Relaxed surfaces of SnS2 (P63mc)

Miller indices refer to the conventional cell with roughly a = 3.7 Å, c = 12.4 Å. A slab's termination, or an adsorbate's site, needn't be the most stable one. Unless it was free, the lattice is the bulk crystal's, which may come from another functional.

A (0001) slab (4 S and 2 Sn atoms), relaxed in r2SCAN with the first 2 atoms held:
6
Lattice="3.6737 0 0 -1.8369 3.1816 0 0 0 23.4801" pbc="T T F"
S 0 0 10.063
S 1.837 1.061 13.417
S 0 2.121 7.146
Sn 1.837 1.061 8.604
Sn 0 2.121 14.877
S 0 0 16.336

A (10-10) slab (20 S and 10 Sn atoms), relaxed in r2SCAN:
30
Lattice="3.6737 0 0 0 12.5538 0 0 0 30.1878" pbc="T T F"
S 0 1.219 6.858
S 1.837 5.054 7.965
Sn 1.837 0.337 8.226
S 0 11.251 9.181
Sn 0 5.947 9.331
S 1.837 7.585 10.282
S 1.837 1.598 10.384
Sn 0 0.036 11.356
S 0 4.687 11.491
S 1.837 11.122 12.392
Sn 1.837 6.247 12.459
S 0 1.467 13.506
S 0 7.71 13.498
Sn 1.837 12.548 14.543
S 1.837 4.803 14.602
Sn 0 6.271 15.645
S 0 11.08 15.586
S 1.837 1.433 16.689
S 1.837 7.744 16.682
Sn 0 12.524 17.729
S 0 4.845 17.796
S 1.837 10.964 18.697
Sn 1.837 6.313 18.832
S 0 7.875 19.804
S 0 1.308 19.905
Sn 1.837 12.224 20.857
S 1.837 4.974 21.007
Sn 0 6.614 21.962
S 0 11.331 22.223
S 1.837 7.496 23.33

A (11-28) slab (36 S and 18 Sn atoms), relaxed in r2SCAN with the first 24 atoms held:
54
Lattice="6.3631 0 0 0 19.3272 0 0 0 24.9363" pbc="T T F"
S 3.182 0.837 10.638
S 3.182 10.5 10.638
Sn 2.121 8.154 10.719
Sn 4.242 17.818 10.719
S 1.061 5.808 10.801
S 5.303 15.472 10.801
S 0 9.104 11.831
S 0 18.767 11.831
Sn 5.303 6.758 11.912
Sn 1.061 16.421 11.912
S 4.242 4.412 11.994
S 2.121 14.075 11.994
S 3.182 7.707 13.024
S 3.182 17.371 13.024
Sn 2.121 5.361 13.106
Sn 4.242 15.025 13.106
S 1.061 3.015 13.188
S 5.303 12.679 13.188
S 0 6.31 14.217
S 0 15.974 14.217
Sn 5.303 3.964 14.299
Sn 1.061 13.628 14.299
S 4.242 1.618 14.381
S 2.121 11.282 14.381
Sn 1.246 2.509 6.791
Sn 5.117 12.173 6.791
S 2.22 0.131 7.201
S 4.143 9.794 7.201
S 3.505 3.37 7.53
S 2.858 13.034 7.53
Sn 4.205 1.277 8.437
S 1.066 8.613 8.373
Sn 2.158 10.941 8.437
S 5.297 18.277 8.373
S 0.086 2.183 9.219
S 6.278 11.847 9.219
Sn 5.304 9.524 9.468
Sn 1.059 19.188 9.468
S 4.237 7.186 9.622
S 2.126 16.85 9.622
S 3.176 4.914 15.389
S 3.187 14.578 15.389
Sn 2.14 2.52 15.548
Sn 4.223 12.183 15.548
S 1.229 0.146 15.634
S 5.134 9.809 15.634
Sn 5.601 1.141 16.393
Sn 0.762 10.805 16.393
S 6.314 3.498 16.626
S 0.049 13.161 16.626
S 3.058 2.451 17.919
S 3.305 12.114 17.919
S 3.958 0.623 18.064
S 2.406 10.287 18.064

A (10-13) slab (20 S and 10 Sn atoms), relaxed in r2SCAN with the first 11 atoms held:
30
Lattice="3.6737 0 0 1.8369 15.7702 0 0 0 27.8683" pbc="T T F"
S 3.674 7.546 11.783
Sn 1.837 9.352 11.824
S 3.674 11.157 11.864
S 3.674 15.11 12.205
S 3.674 2.309 13.13
Sn 1.837 15.632 13.934
S 1.837 5.621 14.316
Sn 3.674 7.426 14.356
S 1.837 9.231 14.397
S 1.837 13.185 14.738
S 1.837 0.383 15.663
S 1.837 3.773 7.201
Sn 3.674 3.567 8.818
S 1.837 12.834 8.755
S 1.837 9.441 9.253
Sn 3.674 11.319 9.363
S 3.674 1.208 9.663
S 1.837 4.215 10.595
Sn 1.837 1.795 11.404
Sn 3.674 13.701 16.464
S 3.674 3.647 16.724
Sn 1.837 5.481 16.881
S 3.674 7.282 16.935
S 3.674 11.283 17.281
S 1.837 14.295 18.202
Sn 1.837 11.939 19.057
Sn 3.674 3.373 19.206
S 1.837 5.255 19.421
S 1.837 1.846 19.782
S 3.674 11.74 20.674
